Relaxed surfaces of Ba8Ru7O24 (P-3m1)

Miller indices refer to the conventional cell with roughly a = 5.7 Å, c = 19.0 Å. A slab's termination, or an adsorbate's site, needn't be the most stable one. Unless it was free, the lattice is the bulk crystal's, which may come from another functional.

A (0001) slab with Ba2RuO6 beyond the crystal's formula (10 Ba, 30 O and 8 Ru atoms), relaxed in r2SCAN:
48
Lattice="5.7374 0 0 -2.8687 4.9687 0 0 0 37.4258" pbc="T T F"
O 0 1.602 8.137
Ba 2.869 1.656 8.059
O -1.481 4.168 8.137
O 1.481 4.168 8.137
Ru 0 0 9.009
Ba 0 3.312 10.278
O 1.303 0.752 10.525
O 4.434 0.752 10.525
O 2.869 3.464 10.525
Ru 0 0 11.752
Ba 2.869 1.656 12.695
O 0 1.671 12.834
O -1.422 4.133 12.834
O 1.422 4.133 12.834
Ru 0 3.312 13.981
O -1.388 2.511 15.041
O 1.388 2.511 15.041
O 0 4.915 15.041
Ba 0 0 15.303
Ru 2.869 1.656 16.313
O 1.546 0.892 17.323
O 4.192 0.892 17.323
O 2.869 3.184 17.323
Ba 0 3.312 17.674
Ba 2.869 1.656 19.757
O 0 1.785 20.108
O -1.323 4.076 20.108
O 1.323 4.076 20.108
Ru 0 3.312 21.118
Ba 0 0 22.127
O 2.869 0.054 22.39
O 1.481 2.457 22.39
O 4.256 2.457 22.39
Ru 2.869 1.656 23.449
O 1.447 0.835 24.597
O 4.29 0.835 24.597
O 2.869 3.298 24.597
Ba 0 3.312 24.735
Ru 0 0 25.678
O 0 1.505 26.905
O -1.566 4.216 26.905
O 1.566 4.216 26.905
Ba 2.869 1.656 27.153
Ru 0 0 28.421
O 1.388 0.801 29.293
O 4.35 0.801 29.293
O 2.869 3.366 29.293
Ba 0 3.312 29.372

A (0001) slab with Ba4Ru3O12 beyond the crystal's formula (12 Ba, 36 O and 10 Ru atoms), relaxed in r2SCAN:
58
Lattice="5.7374 0 0 -2.8687 4.9687 0 0 0 42.0362" pbc="T T F"
Ba 0 3.312 7.929
O 1.39 0.802 7.985
O 4.348 0.802 7.985
O 2.869 3.364 7.985
Ru 0 0 8.849
Ba 2.869 1.656 10.13
O 0 1.535 10.348
O -1.539 4.201 10.348
O 1.539 4.201 10.348
Ru 0 0 11.545
Ba 0 3.312 12.58
O 1.344 0.776 12.837
O 4.393 0.776 12.837
O 2.869 3.417 12.837
Ru 0 0 14.085
Ba 2.869 1.656 15.002
O 0 1.69 15.115
O -1.405 4.124 15.115
O 1.405 4.124 15.115
Ru 0 3.312 16.287
O -1.391 2.51 17.342
O 1.391 2.51 17.342
O 0 4.918 17.342
Ba 0 0 17.611
Ru 2.869 1.656 18.616
O 1.545 0.892 19.626
O 4.192 0.892 19.626
O 2.869 3.185 19.626
Ba 0 3.312 19.979
Ba 2.869 1.656 22.058
O 0 1.784 22.41
O -1.324 4.077 22.41
O 1.324 4.077 22.41
Ru 0 3.312 23.421
Ba 0 0 24.426
O 2.869 0.051 24.695
O 1.478 2.459 24.695
O 4.259 2.459 24.695
Ru 2.869 1.656 25.75
O 1.464 0.845 26.922
O 4.274 0.845 26.922
O 2.869 3.279 26.922
Ba 0 3.312 27.035
Ru 0 0 27.952
O 0 1.552 29.201
O -1.525 4.193 29.201
O 1.525 4.193 29.201
Ba 2.869 1.656 29.457
Ru 0 0 30.492
O 1.33 0.768 31.689
O 4.408 0.768 31.689
O 2.869 3.433 31.689
Ba 0 3.312 31.907
Ru 0 0 33.188
O 0 1.605 34.052
Ba 2.869 1.656 34.107
O -1.479 4.166 34.052
O 1.479 4.166 34.052

A (0001) slab with Ba4Ru4O18 beyond the crystal's formula (20 Ba, 66 O and 18 Ru atoms), relaxed in r2SCAN:
104
Lattice="5.7374 0 0 0 9.9374 0 0 0 42.0362" pbc="T T F"
O 1.336 0.911 7.978
O 4.402 0.911 7.978
O 0 8.399 8.139
Ru 0 0.081 8.727
Ba 2.869 1.749 9.942
Ba 0 6.538 10.024
O 0 1.39 10.28
O 1.475 4.167 10.445
O 4.262 4.167 10.445
O 2.869 6.574 10.446
O 1.28 9.197 10.408
O 4.457 9.197 10.408
Ru 2.869 4.97 11.316
Ru 0 9.902 11.58
Ba 2.869 8.263 12.536
Ba 0 3.336 12.556
O 1.581 5.714 12.847
O 4.156 5.714 12.847
O 1.361 0.784 12.858
O 4.376 0.784 12.858
O 2.869 3.494 12.851
O 0 8.351 12.884
Ru 0 0.003 14.026
Ru 2.869 4.971 14.077
Ba 2.869 1.659 15.007
Ba 0 6.62 15.015
O 0 1.661 15.116
O 1.443 9.108 15.131
O 4.295 9.108 15.131
O 1.415 4.132 15.156
O 4.322 4.132 15.156
O 2.869 6.652 15.155
Ru 0 3.31 16.293
Ru 2.869 8.284 16.29
O 1.387 2.5 17.348
O 4.351 2.5 17.348
O 1.48 7.484 17.35
O 4.258 7.484 17.35
O 2.869 9.886 17.349
O 0 4.905 17.36
Ba 2.869 4.968 17.618
Ba 0 9.936 17.603
Ru 2.869 1.651 18.616
Ru 0 6.629 18.624
O 1.546 0.89 19.63
O 4.191 0.89 19.63
O 2.869 3.18 19.627
O 1.323 5.865 19.633
O 4.415 5.865 19.633
O 0 8.157 19.631
Ba 0 3.309 19.977
Ba 2.869 8.284 19.983
Ba 2.869 1.653 22.059
Ba 0 6.629 22.066
O 0 1.781 22.411
O 1.323 4.072 22.409
O 4.415 4.072 22.409
O 2.869 6.758 22.415
O 1.546 9.048 22.413
O 4.191 9.048 22.413
Ru 0 3.309 23.419
Ru 2.869 8.287 23.426
Ba 0 0.001 24.439
Ba 2.869 4.97 24.424
O 2.869 0.052 24.693
O 1.48 2.454 24.693
O 4.258 2.454 24.693
O 0 5.033 24.682
O 1.387 7.438 24.694
O 4.351 7.438 24.694
Ru 0 6.628 25.75
Ru 2.869 1.654 25.753
O 1.442 0.829 26.911
O 4.295 0.829 26.911
O 2.869 3.286 26.887
O 1.415 5.806 26.886
O 4.322 5.806 26.886
O 0 8.276 26.927
Ba 0 3.318 27.027
Ba 2.869 8.278 27.036
Ru 2.869 4.967 27.965
Ru 0 9.935 28.016
O 0 1.587 29.158
O 1.581 4.224 29.196
O 4.156 4.224 29.196
O 2.869 6.445 29.19
O 1.361 9.154 29.184
O 4.376 9.154 29.184
Ba 2.869 1.676 29.506
Ba 0 6.602 29.486
Ru 0 0.037 30.462
Ru 2.869 4.969 30.726
O 1.28 0.742 31.634
O 4.457 0.742 31.634
O 2.869 3.365 31.597
O 1.475 5.772 31.597
O 4.262 5.772 31.597
O 0 8.549 31.763
Ba 0 3.4 32.018
Ba 2.869 8.189 32.1
Ru 0 9.857 33.316
O 0 1.539 33.903
O 1.336 9.027 34.065
O 4.401 9.027 34.065

A (0001) slab with Ba6Ru5O18 beyond the crystal's formula (14 Ba, 42 O and 12 Ru atoms), relaxed in r2SCAN:
68
Lattice="5.7374 0 0 -2.8687 4.9687 0 0 0 47.0237" pbc="T T F"
Ba 0 0 8.031
O 2.869 0.087 8.219
O 1.509 2.441 8.219
O 4.228 2.441 8.219
Ru 2.869 1.656 9.142
Ba 0 3.312 10.331
O 1.409 0.814 10.46
O 4.328 0.814 10.46
O 2.869 3.342 10.46
Ru 0 0 11.512
Ba 2.869 1.656 12.748
O 0 1.57 12.791
O -1.509 4.184 12.791
O 1.509 4.184 12.791
Ru 0 0 14.011
Ba 0 3.312 15.086
O 1.331 0.768 15.318
O 4.406 0.768 15.318
O 2.869 3.432 15.318
Ru 0 0 16.563
Ba 2.869 1.656 17.514
O 0 1.687 17.611
O -1.408 4.125 17.611
O 1.408 4.125 17.611
Ru 0 3.312 18.783
O -1.391 2.509 19.837
O 1.391 2.509 19.837
O 0 4.919 19.837
Ba 0 0 20.103
Ru 2.869 1.656 21.112
O 1.545 0.892 22.122
O 4.193 0.892 22.122
O 2.869 3.185 22.122
Ba 0 3.312 22.473
Ba 2.869 1.656 24.552
O 0 1.784 24.903
O -1.324 4.077 24.903
O 1.324 4.077 24.903
Ru 0 3.312 25.913
Ba 0 0 26.922
O 2.869 0.05 27.188
O 1.477 2.46 27.188
O 4.26 2.46 27.188
Ru 2.869 1.656 28.242
O 1.461 0.844 29.414
O 4.276 0.844 29.414
O 2.869 3.282 29.414
Ba 0 3.312 29.511
Ru 0 0 30.462
O 0 1.537 31.707
O -1.538 4.2 31.707
O 1.538 4.2 31.707
Ba 2.869 1.656 31.938
Ru 0 0 33.014
O 1.359 0.785 34.234
O 4.378 0.785 34.234
O 2.869 3.399 34.234
Ba 0 3.312 34.277
Ru 0 0 35.512
O 0 1.627 36.565
O -1.46 4.155 36.565
O 1.46 4.155 36.565
Ba 2.869 1.656 36.694
Ru 0 3.312 37.883
O -1.359 2.528 38.806
O 1.359 2.528 38.806
O 0 4.882 38.806
Ba 0 0 38.994

A (0001) slab with RuO6 beyond the crystal's formula (24 Ba, 78 O and 22 Ru atoms, net moment 1.8 μB), relaxed in r2SCAN:
124
Lattice="5.7374 0 0 0 9.9374 0 0 0 46.4994" pbc="T T F"
O 0.351 4.435 7.7
O 2.075 6.829 7.678
O 4.973 7.091 7.975
Ru 0.602 6.087 8.236
Ba 3.11 8.534 9.44
Ba 5.676 3.099 9.89
O 1.065 5.649 10.041
O 2.733 3.422 10.097
O 1.457 0.83 10.247
O 4.435 0.779 10.226
O 0.167 8.35 10.254
O 3.827 6.135 10.353
Ru 2.712 4.936 11.024
Ru 0.1 9.926 11.142
Ba 2.908 1.643 12.339
O 4.093 4.232 12.349
Ba 5.656 6.662 12.312
O 1.472 4.265 12.44
O 0.028 1.554 12.626
O 4.469 9.18 12.616
O 2.674 6.551 12.652
O 1.362 9.231 12.667
Ru 2.825 5.011 13.697
Ru 0.015 0.027 13.825
Ba 5.731 3.339 14.782
Ba 2.865 8.287 14.817
O 2.878 3.457 14.999
O 4.183 5.738 15.047
O 1.345 0.81 15.13
O 4.391 0.796 15.116
O 1.524 5.715 15.1
O 0.006 8.396 15.106
Ru 2.879 4.966 16.279
Ru 0.002 0.005 16.353
Ba 2.875 1.664 17.247
O 4.348 4.122 17.327
Ba 0.006 6.622 17.252
O 0.004 1.685 17.389
O 1.444 4.108 17.355
O 2.881 6.617 17.383
O 1.471 9.081 17.366
O 4.277 9.08 17.371
Ru 0.009 3.314 18.525
Ru 2.875 8.281 18.536
O 1.39 2.52 19.598
O 4.349 2.531 19.583
O 0.008 4.931 19.565
O 1.483 7.482 19.592
O 4.264 7.483 19.598
O 2.873 9.891 19.581
Ba 2.876 4.972 19.844
Ba 0.007 0 19.863
Ru 2.874 1.663 20.861
Ru 0.008 6.624 20.858
O 1.556 0.892 21.872
O 4.201 0.898 21.866
O 2.875 3.187 21.874
O 1.332 5.855 21.864
O 4.424 5.854 21.866
O 0.009 8.148 21.877
Ba 0.007 3.317 22.225
Ba 2.877 8.277 22.222
Ba 2.876 1.658 24.304
Ba 0.008 6.623 24.301
O 0.008 1.787 24.653
O 1.331 4.08 24.657
O 4.422 4.08 24.655
O 2.879 6.751 24.653
O 1.552 9.041 24.65
O 4.199 9.044 24.651
Ru 0.007 3.315 25.666
Ru 2.876 8.28 25.661
Ba 0.008 0.001 26.663
Ba 2.876 4.968 26.673
O 2.873 0.056 26.928
O 1.484 2.465 26.941
O 4.265 2.466 26.935
O 0.005 5.015 26.945
O 1.399 7.419 26.935
O 4.356 7.425 26.937
Ru 2.877 1.658 27.991
Ru 0.007 6.624 27.994
O 4.286 0.841 29.144
O 1.477 0.845 29.158
O 2.878 3.278 29.179
O 1.411 5.811 29.178
O 4.335 5.819 29.177
O 0.016 8.246 29.153
Ba 0.007 3.317 29.28
Ba 2.875 8.279 29.275
Ru 2.873 4.975 30.214
Ru 0.008 9.935 30.177
O 5.731 1.553 31.416
O 4.396 9.145 31.401
O 1.349 9.161 31.433
O 1.535 4.2 31.473
O 4.234 4.206 31.457
O 2.869 6.526 31.461
Ba 2.861 1.65 31.7
Ba 0.008 6.639 31.714
Ru 5.715 -0.001 32.709
Ru 2.906 4.967 32.756
O 4.353 0.739 33.849
O 1.257 0.793 33.926
O 2.93 3.45 33.946
O 5.703 8.431 33.937
O 1.615 5.706 34.034
O 4.214 5.738 33.959
Ba 0.026 3.311 34.082
Ba 2.818 8.305 34.196
Ru 5.625 0.046 35.399
Ru 2.906 4.971 35.458
O 5.514 1.69 36.219
O 1.542 4.114 36.309
O 4.497 4.202 36.301
O 2.898 6.547 36.344
O 1.27 9.203 36.318
O 4.256 9.164 36.28
Ba 5.736 6.801 36.656
Ba 2.685 1.543 36.774
Ru 5.368 3.572 37.983
O 0.937 2.595 38.506
O 3.899 2.927 38.656
O 5.494 5.182 38.658

A (0001) slab with RuO6 beyond the crystal's formula (24 Ba, 78 O and 22 Ru atoms, net moment 1.6 μB), relaxed in r2SCAN:
124
Lattice="5.7374 0 0 0 9.9374 0 0 0 46.4994" pbc="T T F"
O 0.332 4.462 7.705
O 2.048 6.856 7.683
O 4.957 7.097 7.978
Ru 0.59 6.104 8.255
Ba 3.098 8.556 9.47
Ba 5.674 3.102 9.912
O 1.054 5.66 10.045
O 2.729 3.427 10.096
O 4.436 0.787 10.232
O 1.458 0.838 10.255
O 0.173 8.355 10.256
O 3.82 6.145 10.351
Ru 2.715 4.941 11.026
Ru 0.1 9.931 11.149
O 4.091 4.238 12.342
Ba 5.654 6.669 12.327
Ba 2.906 1.65 12.355
O 1.473 4.269 12.439
O 0.027 1.56 12.629
O 4.468 9.182 12.615
O 2.676 6.553 12.654
O 1.363 9.234 12.67
Ru 2.825 5.014 13.701
Ru 0.013 0.03 13.828
Ba 5.732 3.34 14.796
Ba 2.863 8.289 14.825
O 2.877 3.458 14.994
O 4.183 5.741 15.048
O 1.343 0.811 15.131
O 4.389 0.797 15.116
O 1.523 5.718 15.1
O 0.004 8.398 15.104
Ru 2.878 4.967 16.282
Ru 0 0.005 16.355
Ba 2.873 1.665 17.252
O 4.346 4.121 17.328
Ba 0.005 6.623 17.257
O 0.002 1.685 17.392
O 1.442 4.107 17.356
O 2.879 6.617 17.387
O 1.469 9.08 17.367
O 4.274 9.079 17.372
Ru 0.007 3.314 18.529
Ru 2.873 8.282 18.539
O 1.388 2.521 19.601
O 4.346 2.532 19.586
O 0.006 4.932 19.566
O 1.481 7.484 19.596
O 4.262 7.485 19.601
O 2.871 9.893 19.583
Ba 2.874 4.973 19.848
Ba 0.004 0.001 19.867
Ru 2.872 1.664 20.865
Ru 0.005 6.625 20.862
O 1.553 0.892 21.875
O 4.199 0.898 21.869
O 2.873 3.188 21.878
O 1.329 5.855 21.867
O 4.421 5.854 21.869
O 0.006 8.149 21.881
Ba 0.004 3.318 22.229
Ba 2.874 8.278 22.228
Ba 2.872 1.659 24.309
Ba 0.004 6.626 24.306
O 0.004 1.789 24.656
O 1.327 4.082 24.659
O 4.417 4.082 24.658
O 2.874 6.753 24.656
O 1.548 9.044 24.654
O 4.195 9.047 24.654
Ru 0.003 3.317 25.668
Ru 2.872 8.282 25.666
Ba 0.003 0.003 26.666
Ba 2.872 4.971 26.677
O 2.87 0.057 26.934
O 1.48 2.466 26.943
O 4.261 2.467 26.939
O 0 5.018 26.947
O 1.394 7.423 26.939
O 4.351 7.428 26.94
Ru 2.872 1.661 27.995
Ru 0.003 6.625 27.998
O 1.471 0.848 29.163
O 4.28 0.844 29.154
O 2.873 3.279 29.179
O 1.403 5.816 29.18
O 4.333 5.822 29.179
O 0.01 8.249 29.16
Ba 0.002 3.321 29.279
Ba 2.871 8.28 29.276
Ru 0.004 0 30.183
Ru 2.868 4.977 30.217
O 5.729 1.556 31.428
O 4.395 9.146 31.415
O 1.347 9.162 31.441
O 1.529 4.203 31.48
O 4.225 4.209 31.467
O 2.865 6.527 31.471
Ba 2.86 1.652 31.695
Ba 0 6.641 31.707
Ru 5.717 0.002 32.714
Ru 2.896 4.969 32.759
O 4.355 0.743 33.86
O 1.266 0.795 33.931
O 2.916 3.443 33.948
Ba 0.022 3.311 34.041
O 1.601 5.711 34.048
O 4.204 5.744 33.969
O 5.711 8.435 33.953
Ba 2.827 8.299 34.186
Ru 5.641 0.045 35.4
Ru 2.895 4.967 35.444
O 5.52 1.709 36.216
O 1.527 4.105 36.312
O 4.503 4.176 36.261
O 1.285 9.202 36.316
O 4.274 9.16 36.281
O 2.902 6.53 36.355
Ba 0.003 6.786 36.626
Ba 2.73 1.543 36.679
Ru 5.444 3.504 37.882
O 0.998 2.539 38.459
O 3.999 2.86 38.602
O 5.548 5.09 38.604

A (0001) slab with Ba2Ru2O12 beyond the crystal's formula (18 Ba, 60 O and 16 Ru atoms), relaxed in r2SCAN:
94
Lattice="5.7374 0 0 0 9.9374 0 0 0 37.4258" pbc="T T F"
Ba 0 6.627 7.866
O 2.869 6.538 8.104
O 1.291 8.923 8.149
O 4.446 8.923 8.149
O 0 1.519 8.224
O 1.416 4.3 8.203
O 4.321 4.3 8.203
Ru 0 9.89 8.906
Ru 2.869 4.926 8.956
Ba 2.869 8.338 10.242
Ba 0 3.23 10.279
O 1.264 0.718 10.542
O 4.474 0.718 10.542
O 2.869 3.507 10.544
O 1.612 5.706 10.491
O 4.126 5.706 10.491
O 0 8.487 10.488
Ru 0 0.011 11.762
Ru 2.869 4.97 11.771
Ba 2.869 1.647 12.676
Ba 0 6.636 12.69
O 0 1.689 12.844
O 1.42 4.146 12.833
O 4.318 4.146 12.833
O 2.869 6.649 12.834
O 1.453 9.091 12.846
O 4.285 9.091 12.846
Ru 0 3.318 13.99
Ru 2.869 8.284 13.98
O 1.389 2.52 15.041
O 4.349 2.52 15.041
O 0 4.925 15.041
O 1.476 7.477 15.045
O 4.261 7.477 15.045
O 2.869 9.889 15.045
Ba 2.869 4.979 15.318
Ba 0 9.936 15.307
Ru 2.869 1.659 16.313
Ru 0 6.632 16.313
O 1.546 0.898 17.324
O 4.192 0.898 17.324
O 2.869 3.187 17.324
O 1.322 5.867 17.329
O 4.415 5.867 17.329
O 0 8.158 17.325
Ba 0 3.319 17.679
Ba 2.869 8.283 17.671
Ba 0 6.625 19.749
Ba 2.869 1.665 19.755
O 0 1.791 20.112
O 1.324 4.081 20.102
O 4.413 4.081 20.102
O 2.869 6.755 20.124
O 1.543 9.042 20.103
O 4.194 9.042 20.103
Ru 0 3.324 21.118
Ru 2.869 8.293 21.119
Ba 0 0.011 22.122
Ba 2.869 4.972 22.118
O 2.869 0.069 22.361
O 1.476 2.476 22.394
O 4.261 2.476 22.394
O 0 5.043 22.374
O 1.392 7.452 22.416
O 4.345 7.452 22.416
Ru 2.869 1.656 23.443
Ru 0 6.644 23.455
O 1.469 0.82 24.574
O 4.268 0.82 24.574
O 2.869 3.286 24.606
O 1.423 5.792 24.598
O 4.315 5.792 24.598
O 0 8.228 24.65
Ba 0 3.317 24.724
Ba 2.869 8.287 24.754
Ru 0 0.057 25.672
Ru 2.869 4.97 25.658
O 0 1.547 26.841
O 1.609 4.236 26.937
O 4.128 4.236 26.937
O 2.869 6.437 26.893
O 1.223 9.271 26.971
O 4.515 9.271 26.971
Ba 2.869 1.6 27.154
Ba 0 6.692 27.151
Ru 2.869 4.994 28.474
Ru 0 9.837 28.564
O 1.313 0.892 29.227
O 4.424 0.892 29.227
O 1.414 5.605 29.233
O 4.323 5.605 29.233
O 2.869 3.357 29.289
Ba 0 3.244 29.426
O 0 8.319 29.351

A (0001) slab with Ba2RuO6 beyond the crystal's formula (26 Ba, 78 O and 22 Ru atoms), relaxed in r2SCAN:
126
Lattice="5.7374 0 0 0 9.9374 0 0 0 47.0237" pbc="T T F"
Ba 0 0.211 8.076
O 1.477 2.318 8.18
O 4.26 2.318 8.18
O 2.869 9.899 8.363
Ru 2.869 1.668 9.151
Ba 0 3.53 10.05
O 0 8.565 10.31
O 2.869 3.34 10.449
O 1.41 0.975 10.526
O 4.328 0.975 10.526
O 1.494 5.811 10.492
O 4.243 5.811 10.492
Ba 2.869 8.29 10.479
Ru 2.869 4.989 11.368
Ru 0 0.082 11.484
Ba 0 6.656 12.606
O 1.358 9.16 12.723
O 4.379 9.16 12.723
Ba 2.869 1.716 12.757
O 2.869 6.494 12.819
O 0 1.621 12.895
O 1.551 4.231 12.857
O 4.187 4.231 12.857
Ru 0 0.022 13.987
Ru 2.869 4.983 14.058
Ba 0 3.316 15.085
Ba 2.869 8.305 15.069
O 1.335 0.76 15.325
O 4.402 0.76 15.325
O 2.869 3.418 15.325
O 1.524 5.765 15.345
O 4.213 5.765 15.345
O 0 8.425 15.27
Ru 0 0.003 16.556
Ru 2.869 4.972 16.589
Ba 2.869 1.647 17.508
Ba 0 6.633 17.503
O 0 1.669 17.631
O 1.405 4.112 17.603
O 4.332 4.112 17.603
O 2.869 6.642 17.625
O 1.465 9.075 17.601
O 4.272 9.075 17.601
Ru 0 3.309 18.785
Ru 2.869 8.281 18.779
O 1.391 2.515 19.843
O 4.346 2.515 19.843
O 0 4.923 19.826
O 1.478 7.483 19.843
O 4.259 7.483 19.843
O 2.869 9.893 19.824
Ba 2.869 4.97 20.114
Ba 0 9.933 20.097
Ru 2.869 1.655 21.113
Ru 0 6.627 21.111
O 1.545 0.886 22.118
O 4.192 0.886 22.118
O 2.869 3.18 22.129
O 1.322 5.857 22.12
O 4.415 5.857 22.12
O 0 8.151 22.126
Ba 0 3.311 22.477
Ba 2.869 8.28 22.471
Ba 0 6.626 24.55
Ba 2.869 1.657 24.556
O 0 1.786 24.9
O 1.322 4.08 24.906
O 4.415 4.08 24.906
O 2.869 6.758 24.898
O 1.545 9.051 24.909
O 4.192 9.051 24.909
Ru 0 3.311 25.916
Ru 2.869 8.283 25.913
Ba 0 0.004 26.93
Ba 2.869 4.968 26.913
O 2.869 0.045 27.203
O 1.478 2.455 27.183
O 4.259 2.455 27.183
O 0 5.014 27.201
O 1.391 7.422 27.184
O 4.346 7.422 27.184
Ru 2.869 1.657 28.247
Ru 0 6.628 28.241
O 1.465 0.862 29.426
O 4.272 0.862 29.426
O 2.869 3.295 29.401
O 1.405 5.826 29.423
O 4.332 5.826 29.423
O 0 8.268 29.395
Ba 0 3.304 29.523
Ba 2.869 8.291 29.519
Ru 2.869 4.966 30.437
Ru 0 9.934 30.471
O 1.524 4.172 31.682
O 4.213 4.172 31.682
O 2.869 6.519 31.702
O 1.335 9.178 31.702
O 4.402 9.178 31.702
O 0 1.512 31.757
Ba 0 6.621 31.941
Ba 2.869 1.632 31.957
Ru 2.869 4.955 32.968
Ru 0 9.916 33.039
O 0 8.316 34.131
O 2.869 3.444 34.207
O 1.551 5.706 34.169
O 4.187 5.706 34.169
O 1.358 0.777 34.303
O 4.379 0.777 34.303
Ba 2.869 8.221 34.269
Ba 0 3.281 34.42
Ru 0 9.855 35.542
Ru 2.869 4.948 35.658
Ba 2.869 1.647 36.548
O 1.494 4.126 36.534
O 4.243 4.126 36.534
O 1.41 8.962 36.5
O 4.328 8.962 36.5
O 2.869 6.598 36.578
O 0 1.373 36.717
Ba 0 6.408 36.976
Ru 2.869 8.269 37.875
O 2.869 0.038 38.664
O 1.477 7.62 38.846
O 4.26 7.62 38.846
Ba 0 9.726 38.951
